Relaxed structures from a DFT study of S on W's site in free-standing monolayer 2H-WS2

They can include metastable forms and reference structures, such as a clean host or a free molecule. Learned potentials proposed many of the starting structures, and made any amorphous part.

A slab (S73W35, charge +2), relaxed in r2SCAN+rVV10:
108
Lattice="19.0199 0 0 -9.5099 16.4717 0 0 0 19" pbc="T T F"
S 3.203 1.849 7.924
S 6.364 1.842 7.934
S 9.519 1.838 7.932
S 12.684 1.834 7.932
S -0.027 1.934 7.94
S -1.58 4.638 7.918
S 1.61 4.609 7.93
S 4.778 4.589 7.934
S 7.942 4.585 7.932
S 11.104 4.579 7.936
S 14.267 4.57 7.937
S -3.173 7.327 7.936
S 0.005 7.337 7.935
S 3.179 7.329 7.93
S 6.352 7.324 7.932
S 9.518 7.326 7.936
S 12.684 7.323 7.931
S -4.75 10.06 7.936
S -1.584 10.066 7.93
S 1.576 10.061 7.931
S 4.741 10.05 7.933
S 7.93 10.067 7.932
S 11.092 10.07 7.937
S -6.283 12.783 7.918
S -3.153 12.806 7.935
S -0.008 12.806 7.931
S 3.139 12.793 7.929
S 6.274 12.759 7.92
S -7.849 15.48 7.94
S 4.678 15.524 7.92
S 7.787 15.476 7.936
S -4.713 15.561 7.93
S -1.573 15.56 7.93
S 1.565 15.551 7.933
S 15.883 1.8 7.961
S 9.501 12.854 7.961
W 3.243 0.006 9.5
W 6.366 0.008 9.499
W 9.508 0.007 9.499
W 12.65 0.002 9.498
S 0.648 0.371 9.508
W 11.102 2.746 9.499
W 14.275 2.733 9.498
W 1.627 2.805 9.5
W 4.785 2.762 9.499
W 7.942 2.758 9.499
W -1.591 2.851 9.499
W -3.17 5.499 9.5
W 0.014 5.511 9.5
W 3.191 5.509 9.499
W 6.36 5.498 9.499
W 9.521 5.496 9.499
W 12.687 5.497 9.499
W -1.586 8.244 9.5
W 1.591 8.239 9.499
W 4.76 8.23 9.499
W 7.93 8.241 9.499
W 11.105 8.238 9.499
W 14.263 8.234 9.5
W -6.333 10.976 9.5
W -3.163 10.975 9.5
W -0.005 10.978 9.499
W 3.153 10.968 9.499
W 6.327 10.954 9.498
W 9.505 10.995 9.498
W -7.836 13.667 9.499
W -4.73 13.728 9.5
W -1.579 13.73 9.499
W 1.566 13.717 9.499
W 4.712 13.701 9.497
W 7.805 13.703 9.496
W 6.26 16.379 9.496
S 15.883 1.798 11.034
S 9.499 12.855 11.034
S 3.205 1.85 11.075
S 6.364 1.842 11.065
S 9.519 1.838 11.066
S 12.685 1.833 11.065
S -0.026 1.934 11.063
S -1.58 4.637 11.082
S 1.611 4.61 11.069
S 4.778 4.589 11.065
S 7.942 4.585 11.066
S 11.104 4.579 11.062
S 14.267 4.569 11.062
S -3.173 7.327 11.065
S 0.005 7.337 11.065
S 3.179 7.329 11.068
S 6.352 7.324 11.066
S 9.518 7.326 11.062
S 12.684 7.322 11.069
S -4.75 10.06 11.065
S -1.584 10.066 11.069
S 1.577 10.061 11.067
S 4.741 10.051 11.064
S 7.93 10.068 11.065
S 11.09 10.07 11.062
S -6.283 12.784 11.082
S -3.153 12.807 11.065
S -0.007 12.806 11.067
S 3.14 12.793 11.067
S 6.274 12.761 11.074
S -7.848 15.481 11.062
S 4.679 15.524 11.074
S 7.79 15.478 11.053
S -4.712 15.561 11.07
S -1.573 15.56 11.068
S 1.566 15.552 11.064

A slab (S73W35, charge +2, net moment 2 μB), relaxed in r2SCAN+rVV10:
108
Lattice="19.0199 0 0 -9.5099 16.4717 0 0 0 19" pbc="T T F"
S 3.197 1.845 7.943
S 6.358 1.84 7.943
S 9.513 1.837 7.939
S 12.673 1.838 7.939
S -1.587 4.639 7.936
S 1.605 4.614 7.94
S 4.773 4.585 7.943
S 7.937 4.581 7.941
S 11.099 4.58 7.942
S 14.262 4.581 7.944
S -3.172 7.333 7.943
S 0.004 7.338 7.943
S 3.177 7.328 7.939
S 6.348 7.318 7.939
S 9.517 7.32 7.942
S 12.683 7.321 7.941
S 4.744 10.048 7.935
S -4.746 10.058 7.943
S -1.583 10.067 7.94
S 1.579 10.063 7.937
S 7.928 10.053 7.939
S 11.099 10.058 7.944
S -6.287 12.779 7.935
S -3.153 12.806 7.944
S -0.005 12.807 7.937
S 3.143 12.795 7.933
S 6.28 12.76 7.911
S 4.681 15.529 7.91
S -4.711 15.554 7.939
S -1.574 15.558 7.939
S 1.565 15.555 7.935
S 15.857 1.828 7.956
S -0.034 1.935 7.965
S 9.512 12.814 7.954
S -7.853 15.475 7.969
S 7.848 15.511 8.047
W 6.366 0.005 9.509
W 9.509 0.006 9.505
W 12.651 0.001 9.5
S 0.698 0.398 9.548
W 11.094 2.749 9.505
W 14.263 2.746 9.506
W -1.605 2.843 9.513
W 1.62 2.82 9.517
W 4.783 2.761 9.511
W 7.938 2.754 9.507
W -3.177 5.51 9.511
W 0.012 5.516 9.512
W 3.188 5.509 9.509
W 6.355 5.496 9.508
W 9.517 5.493 9.507
W 12.681 5.496 9.508
W -4.755 8.236 9.51
W -1.585 8.246 9.509
W 1.592 8.243 9.507
W 4.76 8.23 9.505
W 7.928 8.231 9.506
W 11.101 8.232 9.508
W -6.326 10.966 9.511
W -3.161 10.976 9.509
W 0 10.981 9.506
W 3.16 10.969 9.502
W 6.327 10.954 9.5
W 9.51 10.976 9.506
W 7.835 13.639 9.492
W -7.853 13.656 9.513
W -4.727 13.724 9.512
W -1.576 13.728 9.507
W 1.57 13.723 9.502
W 4.724 13.708 9.497
W 6.22 16.433 9.492
W -6.255 16.464 9.517
S 7.886 15.533 10.883
S 3.204 1.85 11.088
S 6.362 1.84 11.075
S 9.515 1.836 11.073
S 12.673 1.833 11.068
S 15.854 1.817 11.052
S -0.029 1.952 11.085
S -1.588 4.641 11.089
S 1.609 4.621 11.085
S 4.775 4.588 11.075
S 7.937 4.582 11.074
S 11.098 4.578 11.072
S 14.26 4.578 11.073
S -3.172 7.334 11.076
S 0.006 7.342 11.075
S 3.179 7.332 11.075
S 6.348 7.321 11.073
S 9.514 7.321 11.072
S 12.682 7.321 11.077
S -4.745 10.057 11.076
S -1.58 10.069 11.076
S 1.582 10.066 11.073
S 4.745 10.053 11.07
S 7.924 10.057 11.068
S 11.095 10.059 11.072
S -6.286 12.777 11.09
S -3.149 12.806 11.075
S -0.001 12.809 11.073
S 3.147 12.798 11.067
S 6.283 12.769 11.081
S 9.5 12.817 11.053
S -7.836 15.472 11.081
S 4.69 15.527 11.081
S -4.702 15.553 11.086
S -1.57 15.558 11.075
S 1.57 15.554 11.07

A slab (S73W35), relaxed in r2SCAN+rVV10:
108
Lattice="19.0199 0 0 -9.5099 16.4717 0 0 0 19" pbc="T T F"
S 3.184 1.838 7.937
S 6.353 1.836 7.937
S 9.516 1.833 7.937
S 12.679 1.828 7.937
S -0.03 1.937 7.943
S -1.591 4.628 7.933
S 1.6 4.622 7.927
S 4.767 4.583 7.937
S 7.933 4.58 7.937
S 11.099 4.577 7.936
S 14.266 4.576 7.939
S -3.173 7.334 7.933
S 0.002 7.339 7.934
S 3.175 7.331 7.935
S 6.346 7.324 7.937
S 9.514 7.322 7.936
S 12.68 7.32 7.936
S -4.745 10.056 7.933
S -1.583 10.067 7.934
S 1.58 10.066 7.933
S 4.743 10.057 7.933
S 7.923 10.065 7.937
S 11.096 10.066 7.939
S -6.297 12.779 7.932
S -3.152 12.803 7.934
S -0.002 12.806 7.933
S 3.148 12.798 7.932
S 6.298 12.778 7.935
S -7.848 15.477 7.943
S -4.707 15.545 7.927
S 1.572 15.55 7.933
S 4.706 15.536 7.935
S -1.573 15.554 7.935
S 15.855 1.812 7.952
S 9.498 12.823 7.952
S 7.849 15.512 7.965
W 6.362 0.001 9.5
W 9.511 0 9.5
S 0.687 0.395 9.501
W 7.935 2.75 9.5
W 11.099 2.748 9.5
W 14.268 2.739 9.5
W -1.616 2.814 9.5
W 1.594 2.828 9.5
W 4.773 2.755 9.5
W -3.177 5.516 9.5
W 0.009 5.52 9.5
W 3.183 5.508 9.5
W 6.349 5.496 9.5
W 9.516 5.493 9.5
W 12.682 5.491 9.5
W -4.754 8.236 9.5
W -1.587 8.243 9.5
W 1.587 8.244 9.5
W 4.756 8.236 9.5
W 7.929 8.237 9.5
W 11.097 8.236 9.5
W -6.321 10.962 9.5
W -3.164 10.975 9.5
W -0.002 10.979 9.5
W 3.159 10.974 9.5
W 6.321 10.959 9.5
W 9.506 10.985 9.5
W -7.882 13.663 9.5
W -4.725 13.719 9.5
W -1.576 13.723 9.5
W 1.573 13.719 9.5
W 4.72 13.705 9.499
W 7.865 13.724 9.499
W -6.263 16.438 9.5
W 6.308 16.419 9.499
W 3.142 16.465 9.5
S 15.855 1.812 11.047
S 9.497 12.823 11.047
S 7.85 15.513 11.032
S 3.184 1.838 11.063
S 6.353 1.836 11.063
S 9.516 1.833 11.063
S 12.679 1.828 11.062
S -0.03 1.938 11.058
S -1.591 4.628 11.068
S 1.6 4.622 11.073
S 4.767 4.582 11.063
S 7.933 4.58 11.063
S 11.099 4.577 11.063
S 14.266 4.576 11.061
S -3.173 7.334 11.067
S 0.002 7.34 11.066
S 3.175 7.332 11.065
S 6.346 7.324 11.063
S 9.514 7.322 11.063
S 12.68 7.32 11.063
S -4.745 10.056 11.067
S -1.583 10.067 11.066
S 1.58 10.066 11.066
S 4.743 10.057 11.067
S 7.923 10.065 11.062
S 11.096 10.066 11.061
S -6.297 12.779 11.067
S -3.152 12.803 11.066
S -0.002 12.806 11.066
S 3.148 12.798 11.068
S 6.299 12.779 11.064
S -7.847 15.476 11.057
S -4.707 15.545 11.073
S 1.572 15.55 11.067
S 4.706 15.536 11.064
S -1.573 15.554 11.065

A slab (S73W35, net moment 2 μB), relaxed in r2SCAN+rVV10:
108
Lattice="19.0199 0 0 -9.5099 16.4717 0 0 0 19" pbc="T T F"
S 3.188 1.84 7.932
S 6.355 1.838 7.936
S 9.517 1.834 7.936
S 12.683 1.829 7.936
S -0.018 1.916 7.921
S -1.582 4.621 7.919
S 1.601 4.607 7.933
S 4.769 4.583 7.936
S 7.936 4.581 7.935
S 11.103 4.578 7.937
S 14.271 4.572 7.938
S -3.171 7.328 7.936
S 0.002 7.334 7.935
S 3.174 7.328 7.934
S 6.347 7.324 7.936
S 9.517 7.325 7.937
S 12.683 7.322 7.936
S -4.749 10.06 7.936
S -1.585 10.065 7.933
S 1.578 10.063 7.933
S 4.743 10.055 7.933
S 7.926 10.068 7.936
S 11.096 10.071 7.938
S -6.298 12.79 7.918
S -3.157 12.806 7.935
S -0.006 12.805 7.933
S 3.145 12.796 7.931
S 6.294 12.778 7.932
S -7.86 15.497 7.922
S 4.704 15.533 7.933
S 7.815 15.492 7.924
S -4.719 15.553 7.933
S -1.576 15.556 7.934
S 1.57 15.55 7.934
S 15.866 1.803 7.958
S 9.495 12.838 7.958
W 6.36 0.004 9.5
W 9.509 0.001 9.499
S 0.635 0.366 9.504
W 11.101 2.747 9.499
W 14.27 2.738 9.5
W -1.6 2.828 9.5
W 1.605 2.803 9.5
W 4.774 2.756 9.5
W 7.936 2.752 9.499
W -3.167 5.503 9.5
W 0.007 5.51 9.5
W 3.185 5.505 9.5
W 6.352 5.496 9.499
W 9.518 5.495 9.499
W 12.687 5.492 9.5
W -4.753 8.236 9.5
W -1.586 8.241 9.5
W 1.587 8.24 9.5
W 4.756 8.233 9.499
W 7.93 8.239 9.499
W 11.101 8.24 9.499
W -6.327 10.977 9.5
W -3.165 10.977 9.5
W -0.005 10.978 9.499
W 3.157 10.971 9.499
W 6.323 10.96 9.499
W 9.507 10.988 9.499
W -7.859 13.67 9.5
W -4.734 13.722 9.5
W -1.58 13.725 9.499
W 1.57 13.719 9.499
W 4.718 13.704 9.499
W 7.848 13.717 9.499
W 6.294 16.409 9.499
W -6.279 16.46 9.5
W 3.144 16.466 9.499
S 15.866 1.802 11.04
S 9.494 12.838 11.04
S 3.189 1.84 11.068
S 6.355 1.838 11.063
S 9.517 1.834 11.063
S 12.683 1.829 11.062
S -0.017 1.914 11.079
S -1.582 4.621 11.081
S 1.601 4.608 11.067
S 4.77 4.584 11.063
S 7.936 4.581 11.063
S 11.102 4.578 11.061
S 14.27 4.572 11.061
S -3.171 7.328 11.064
S 0.003 7.335 11.065
S 3.175 7.328 11.065
S 6.347 7.324 11.062
S 9.516 7.325 11.061
S 12.683 7.322 11.063
S -4.749 10.06 11.064
S -1.585 10.065 11.066
S 1.578 10.064 11.065
S 4.743 10.055 11.064
S 7.926 10.068 11.062
S 11.095 10.071 11.061
S -6.298 12.79 11.082
S -3.156 12.806 11.065
S -0.005 12.806 11.065
S 3.145 12.796 11.067
S 6.294 12.778 11.065
S -7.861 15.498 11.078
S 4.704 15.532 11.065
S 7.815 15.492 11.074
S -4.719 15.553 11.067
S -1.576 15.556 11.065
S 1.57 15.55 11.065

A slab (S73W35, charge +1, net moment 1 μB), relaxed in r2SCAN+rVV10:
108
Lattice="19.0199 0 0 -9.5099 16.4717 0 0 0 19" pbc="T T F"
S 3.195 1.845 7.93
S 6.359 1.84 7.935
S 9.518 1.836 7.935
S 12.682 1.831 7.934
S -0.026 1.935 7.94
S -1.585 4.633 7.926
S 1.606 4.614 7.931
S 4.774 4.587 7.936
S 7.938 4.582 7.934
S 11.102 4.579 7.936
S 14.268 4.572 7.938
S -3.173 7.331 7.935
S 0.004 7.337 7.935
S 3.177 7.329 7.933
S 6.349 7.324 7.935
S 9.517 7.324 7.936
S 12.682 7.321 7.933
S -4.747 10.058 7.934
S -1.585 10.066 7.932
S 1.578 10.063 7.932
S 4.741 10.052 7.932
S 7.926 10.066 7.933
S 11.094 10.068 7.937
S -6.291 12.782 7.924
S -3.154 12.806 7.934
S -0.006 12.806 7.932
S 3.142 12.795 7.929
S 6.285 12.768 7.927
S -7.85 15.483 7.942
S 4.691 15.53 7.928
S 7.815 15.492 7.947
S -4.712 15.555 7.929
S -1.574 15.558 7.932
S 1.567 15.551 7.932
S 15.871 1.808 7.959
S 9.501 12.837 7.957
W 6.364 0.006 9.5
W 9.509 0.003 9.499
S 0.658 0.377 9.506
W 11.102 2.748 9.499
W 14.271 2.736 9.499
W -1.6 2.835 9.501
W 1.616 2.813 9.501
W 4.78 2.759 9.5
W 7.939 2.754 9.5
W -3.174 5.508 9.5
W 0.011 5.514 9.501
W 3.188 5.508 9.501
W 6.356 5.498 9.5
W 9.519 5.495 9.499
W 12.685 5.494 9.499
W -4.755 8.235 9.499
W -1.586 8.243 9.5
W 1.589 8.241 9.5
W 4.758 8.232 9.499
W 7.931 8.239 9.499
W 11.101 8.237 9.499
W -6.327 10.969 9.499
W -3.164 10.976 9.499
W -0.004 10.978 9.499
W 3.156 10.971 9.499
W 6.323 10.955 9.498
W 9.505 10.988 9.498
W -7.857 13.666 9.499
W -4.729 13.724 9.499
W -1.578 13.727 9.499
W 1.569 13.719 9.498
W 4.714 13.702 9.498
W 7.834 13.714 9.498
W 6.285 16.396 9.497
W -6.265 16.464 9.501
W 3.14 16.469 9.499
S 15.87 1.806 11.039
S 9.499 12.837 11.039
S 7.817 15.492 11.046
S 3.197 1.845 11.072
S 6.36 1.84 11.064
S 9.519 1.835 11.064
S 12.682 1.83 11.064
S -0.025 1.934 11.063
S -1.585 4.633 11.076
S 1.606 4.614 11.071
S 4.774 4.587 11.065
S 7.939 4.583 11.065
S 11.102 4.578 11.062
S 14.267 4.572 11.062
S -3.173 7.331 11.066
S 0.004 7.338 11.066
S 3.177 7.33 11.067
S 6.35 7.325 11.064
S 9.517 7.324 11.062
S 12.682 7.321 11.065
S -4.748 10.058 11.065
S -1.584 10.067 11.067
S 1.578 10.064 11.066
S 4.742 10.053 11.065
S 7.926 10.066 11.063
S 11.094 10.068 11.061
S -6.291 12.782 11.075
S -3.154 12.806 11.065
S -0.005 12.806 11.066
S 3.143 12.795 11.067
S 6.285 12.769 11.068
S -7.85 15.483 11.06
S 4.692 15.529 11.068
S -4.711 15.554 11.07
S -1.573 15.557 11.066
S 1.568 15.551 11.065

A slab (S73W35, charge +1, net moment 1 μB), relaxed in HSE06:
108
Lattice="18.9535 0 0 -9.4768 16.4142 0 0 0 19" pbc="T T F"
S 3.186 1.84 7.932
S 6.338 1.834 7.939
S 9.486 1.829 7.94
S 12.638 1.824 7.939
S -1.579 4.618 7.929
S 1.6 4.598 7.934
S 4.758 4.572 7.939
S 7.911 4.567 7.939
S 11.064 4.563 7.941
S 14.218 4.557 7.943
S -3.161 7.306 7.939
S 0.004 7.312 7.939
S 3.166 7.304 7.937
S 6.327 7.299 7.94
S 9.484 7.299 7.941
S 12.638 7.296 7.939
S -4.73 10.024 7.939
S -1.579 10.032 7.937
S 1.572 10.029 7.937
S 4.725 10.018 7.938
S 7.898 10.031 7.939
S 11.056 10.033 7.943
S -6.268 12.738 7.929
S 3.13 12.75 7.935
S 6.261 12.723 7.933
S -3.143 12.762 7.939
S -0.006 12.761 7.937
S -4.695 15.501 7.934
S -1.568 15.503 7.937
S 1.561 15.497 7.938
S 4.673 15.474 7.933
S 15.817 1.802 7.965
S -0.022 1.922 7.951
S 9.468 12.794 7.964
S -7.827 15.436 7.953
S 7.783 15.435 7.954
W 6.342 0.006 9.5
W 9.475 0.003 9.499
S 0.656 0.376 9.503
W 7.912 2.745 9.499
W 11.064 2.739 9.499
W 14.221 2.727 9.499
W -1.589 2.826 9.499
W 1.613 2.802 9.499
W 4.764 2.75 9.499
W -3.162 5.49 9.5
W 0.012 5.496 9.5
W 3.177 5.489 9.499
W 6.333 5.479 9.499
W 9.486 5.476 9.499
W 12.641 5.474 9.5
W -4.738 8.207 9.5
W -1.58 8.215 9.5
W 1.584 8.213 9.5
W 4.741 8.204 9.499
W 7.904 8.211 9.499
W 11.062 8.209 9.5
W -6.304 10.932 9.5
W -3.153 10.939 9.5
W -0.004 10.94 9.5
W 3.145 10.932 9.5
W 6.3 10.917 9.499
W 9.472 10.95 9.499
W -7.827 13.622 9.499
W -4.713 13.677 9.5
W -1.573 13.679 9.5
W 1.563 13.671 9.5
W 4.695 13.653 9.499
W 7.804 13.663 9.499
W 6.259 16.338 9.499
W -6.243 16.411 9.499
W 3.128 16.412 9.499
S 15.817 1.801 11.033
S -0.022 1.921 11.048
S 9.468 12.794 11.035
S -7.828 15.437 11.046
S 7.784 15.436 11.043
S 3.187 1.841 11.067
S 6.338 1.834 11.059
S 9.486 1.83 11.059
S 12.638 1.824 11.059
S -1.579 4.618 11.071
S 1.601 4.598 11.065
S 4.758 4.571 11.059
S 7.911 4.567 11.06
S 11.064 4.563 11.058
S 14.218 4.556 11.057
S -3.161 7.306 11.061
S 0.004 7.312 11.061
S 3.166 7.304 11.062
S 6.327 7.299 11.059
S 9.484 7.299 11.058
S 12.638 7.296 11.061
S -4.73 10.024 11.061
S -1.579 10.032 11.063
S 1.572 10.029 11.062
S 4.725 10.018 11.061
S 7.898 10.031 11.06
S 11.055 10.034 11.057
S -6.269 12.739 11.071
S 3.13 12.75 11.064
S 6.262 12.724 11.065
S -3.143 12.762 11.061
S -0.006 12.762 11.062
S -4.695 15.502 11.066
S -1.568 15.504 11.062
S 1.562 15.497 11.061
S 4.674 15.474 11.065

A slab (S73W35), relaxed in HSE06:
108
Lattice="18.9535 0 0 -9.4768 16.4142 0 0 0 19" pbc="T T F"
S 3.174 1.833 7.941
S 6.331 1.831 7.941
S 9.484 1.827 7.941
S 12.635 1.823 7.943
S -1.585 4.612 7.938
S 1.594 4.606 7.932
S 4.751 4.568 7.941
S 7.906 4.564 7.941
S 11.061 4.562 7.941
S 14.217 4.561 7.944
S -3.161 7.309 7.938
S 0.003 7.315 7.939
S 3.164 7.307 7.939
S 6.324 7.299 7.941
S 9.481 7.297 7.941
S 12.637 7.295 7.942
S -4.727 10.022 7.938
S -1.577 10.033 7.939
S 1.575 10.032 7.938
S 4.727 10.023 7.938
S 7.896 10.03 7.943
S 11.058 10.031 7.944
S -6.276 12.736 7.938
S 6.277 12.734 7.94
S -3.141 12.759 7.939
S -0.001 12.762 7.938
S 3.138 12.754 7.937
S -4.691 15.492 7.931
S -1.567 15.501 7.939
S 1.567 15.496 7.938
S 4.69 15.482 7.94
S 15.8 1.807 7.957
S -0.027 1.924 7.957
S 9.465 12.778 7.957
S -7.826 15.429 7.959
S 7.822 15.458 7.976
W 6.34 0.002 9.5
W 9.478 0 9.5
S 0.684 0.393 9.502
W 4.757 2.747 9.499
W 7.907 2.741 9.499
W 11.06 2.739 9.5
W 14.218 2.73 9.501
W -1.608 2.803 9.501
W 1.592 2.817 9.5
W -3.165 5.498 9.501
W 0.011 5.501 9.5
W 3.172 5.49 9.5
W 6.327 5.477 9.499
W 9.483 5.475 9.5
W 12.638 5.473 9.5
W -4.736 8.208 9.501
W -1.58 8.216 9.5
W 1.582 8.216 9.5
W 4.74 8.208 9.5
W 7.902 8.208 9.5
W 11.059 8.208 9.5
W -6.298 10.925 9.501
W -3.152 10.938 9.5
W -0.001 10.942 9.5
W 3.148 10.936 9.5
W 6.299 10.921 9.5
W 9.474 10.947 9.501
W -7.855 13.619 9.501
W -4.708 13.673 9.5
W -1.57 13.676 9.5
W 1.569 13.672 9.5
W 4.704 13.658 9.501
W 7.839 13.673 9.501
W -6.241 16.384 9.5
W 3.132 16.409 9.501
W 6.284 16.364 9.501
S 15.8 1.807 11.044
S -0.026 1.925 11.045
S 9.464 12.778 11.045
S -7.825 15.43 11.043
S 7.824 15.459 11.024
S 3.175 1.833 11.059
S 6.331 1.831 11.058
S 9.483 1.827 11.058
S 12.635 1.823 11.058
S -1.585 4.612 11.063
S 1.595 4.607 11.068
S 4.751 4.567 11.058
S 7.906 4.564 11.058
S 11.06 4.562 11.059
S 14.217 4.561 11.057
S -3.161 7.309 11.063
S 0.003 7.315 11.061
S 3.164 7.307 11.061
S 6.324 7.299 11.058
S 9.481 7.297 11.059
S 12.636 7.295 11.059
S -4.727 10.022 11.063
S -1.576 10.033 11.062
S 1.575 10.032 11.062
S 4.727 10.022 11.063
S 7.896 10.029 11.058
S 11.058 10.031 11.057
S -6.275 12.736 11.063
S 6.277 12.734 11.061
S -3.141 12.759 11.061
S -0.001 12.762 11.062
S 3.138 12.754 11.064
S -4.69 15.492 11.069
S -1.567 15.501 11.061
S 1.566 15.496 11.063
S 4.69 15.482 11.061

A slab (S73W35, net moment 2 μB), relaxed in HSE06:
108
Lattice="18.9535 0 0 -9.4768 16.4142 0 0 0 19" pbc="T T F"
S 3.179 1.835 7.934
S 6.334 1.832 7.94
S 9.485 1.828 7.941
S 12.639 1.823 7.941
S -0.012 1.902 7.93
S -1.575 4.605 7.923
S 1.596 4.592 7.937
S 4.754 4.569 7.94
S 7.909 4.566 7.94
S 11.065 4.563 7.942
S 14.222 4.557 7.943
S -3.159 7.303 7.941
S 0.003 7.309 7.94
S 3.164 7.303 7.938
S 6.326 7.299 7.941
S 9.484 7.3 7.942
S 12.639 7.297 7.941
S -4.732 10.026 7.941
S -1.579 10.031 7.939
S 1.572 10.029 7.938
S 4.726 10.02 7.939
S 7.899 10.033 7.941
S 11.057 10.037 7.943
S -6.276 12.748 7.923
S 6.27 12.733 7.937
S -3.145 12.762 7.94
S -0.005 12.761 7.938
S 3.133 12.751 7.936
S 7.783 15.436 7.929
S -7.837 15.453 7.931
S -4.702 15.5 7.937
S -1.57 15.502 7.938
S 1.564 15.497 7.939
S 4.686 15.477 7.938
S 15.812 1.795 7.964
S 9.46 12.795 7.964
W 6.339 0.005 9.5
W 9.476 0.002 9.5
S 0.635 0.364 9.504
W 4.758 2.747 9.499
W 7.909 2.743 9.499
W 11.063 2.738 9.5
W 14.221 2.729 9.5
W -1.589 2.818 9.5
W 1.603 2.792 9.499
W -3.155 5.484 9.5
W 0.009 5.492 9.5
W 3.174 5.487 9.5
W 6.33 5.478 9.499
W 9.486 5.476 9.5
W 12.643 5.474 9.5
W -4.736 8.208 9.5
W -1.579 8.213 9.5
W 1.582 8.212 9.5
W 4.74 8.205 9.5
W 7.903 8.211 9.5
W 11.062 8.212 9.5
W -6.305 10.94 9.5
W -3.154 10.94 9.5
W -0.004 10.94 9.5
W 3.145 10.933 9.5
W 6.3 10.922 9.5
W 9.474 10.95 9.5
W -7.831 13.627 9.499
W -4.717 13.676 9.5
W -1.574 13.678 9.5
W 1.564 13.671 9.5
W 4.7 13.656 9.5
W 7.818 13.666 9.5
W -6.257 16.406 9.499
W 3.133 16.409 9.5
W 6.268 16.351 9.499
S 15.812 1.795 11.035
S 9.46 12.795 11.035
S 3.179 1.836 11.064
S 6.334 1.832 11.058
S 9.485 1.828 11.058
S 12.639 1.823 11.058
S -0.011 1.901 11.069
S -1.575 4.604 11.077
S 1.596 4.592 11.062
S 4.754 4.569 11.058
S 7.909 4.566 11.059
S 11.064 4.563 11.057
S 14.222 4.557 11.057
S -3.159 7.303 11.06
S 0.004 7.309 11.06
S 3.164 7.303 11.061
S 6.326 7.299 11.058
S 9.484 7.3 11.057
S 12.639 7.297 11.059
S -4.732 10.027 11.06
S -1.579 10.031 11.062
S 1.572 10.029 11.061
S 4.726 10.02 11.061
S 7.898 10.033 11.058
S 11.057 10.037 11.057
S -6.277 12.748 11.077
S 6.27 12.733 11.062
S -3.145 12.763 11.06
S -0.005 12.762 11.061
S 3.133 12.751 11.063
S 7.783 15.436 11.071
S -7.838 15.454 11.068
S -4.702 15.501 11.062
S -1.57 15.503 11.061
S 1.564 15.497 11.061
S 4.686 15.477 11.062

A slab (S73W35, charge +2), relaxed in HSE06:
108
Lattice="18.9535 0 0 -9.4768 16.4142 0 0 0 19" pbc="T T F"
S 3.195 1.845 7.927
S 6.343 1.837 7.938
S 9.487 1.832 7.936
S 12.641 1.827 7.936
S -1.574 4.625 7.92
S 1.606 4.593 7.935
S 4.762 4.574 7.938
S 7.915 4.569 7.936
S 11.066 4.564 7.94
S 14.219 4.553 7.941
S -3.161 7.303 7.94
S 0.005 7.312 7.938
S 3.167 7.303 7.934
S 6.33 7.299 7.936
S 9.486 7.301 7.94
S 12.64 7.297 7.935
S -4.733 10.025 7.94
S -1.58 10.031 7.934
S 1.57 10.026 7.934
S 4.724 10.014 7.936
S 7.902 10.032 7.935
S 11.053 10.036 7.941
S -6.259 12.739 7.92
S 3.124 12.746 7.932
S 6.247 12.713 7.922
S -3.142 12.763 7.939
S -0.009 12.761 7.935
S 7.749 15.416 7.939
S -4.695 15.508 7.934
S -1.568 15.505 7.934
S 1.558 15.498 7.936
S 4.657 15.466 7.922
S 15.833 1.792 7.968
S -0.023 1.923 7.95
S 9.469 12.813 7.969
S -7.824 15.433 7.952
W 3.234 0.011 9.5
W 6.345 0.009 9.499
W 9.474 0.007 9.498
W 12.606 0 9.497
S 0.647 0.37 9.509
W 7.916 2.748 9.498
W 11.065 2.737 9.498
W 14.224 2.724 9.498
W -1.576 2.847 9.498
W 1.626 2.793 9.5
W 4.77 2.753 9.499
W -3.158 5.48 9.5
W 0.014 5.492 9.5
W 3.18 5.49 9.499
W 6.339 5.48 9.498
W 9.489 5.478 9.498
W 12.644 5.477 9.499
W -4.74 8.206 9.5
W -1.58 8.216 9.5
W 1.586 8.211 9.499
W 4.743 8.2 9.498
W 7.903 8.213 9.498
W 11.066 8.211 9.499
W -6.31 10.94 9.5
W -3.152 10.938 9.5
W -0.006 10.939 9.499
W 3.142 10.929 9.497
W 6.304 10.915 9.497
W 9.47 10.955 9.498
W -7.801 13.623 9.498
W 4.691 13.65 9.496
W 7.768 13.65 9.496
W -4.714 13.681 9.5
W -1.573 13.682 9.499
W 1.559 13.67 9.498
W 6.229 16.316 9.494
S 15.832 1.79 11.024
S 9.467 12.814 11.026
S 7.752 15.416 11.049
S 3.197 1.846 11.073
S 6.344 1.837 11.06
S 9.487 1.832 11.06
S 12.641 1.826 11.059
S -0.021 1.923 11.053
S -1.573 4.623 11.079
S 1.607 4.594 11.064
S 4.763 4.575 11.06
S 7.916 4.569 11.061
S 11.066 4.563 11.057
S 14.218 4.552 11.057
S -3.161 7.303 11.059
S 0.006 7.312 11.06
S 3.168 7.304 11.063
S 6.33 7.299 11.06
S 9.485 7.301 11.057
S 12.639 7.297 11.063
S -4.733 10.025 11.06
S -1.579 10.031 11.064
S 1.571 10.026 11.062
S 4.724 10.015 11.058
S 7.901 10.033 11.06
S 11.051 10.037 11.057
S -6.26 12.741 11.08
S 3.125 12.747 11.062
S 6.247 12.714 11.07
S -3.141 12.763 11.06
S -0.008 12.761 11.062
S -7.824 15.436 11.05
S -4.694 15.508 11.065
S -1.567 15.506 11.063
S 1.559 15.498 11.059
S 4.659 15.466 11.07
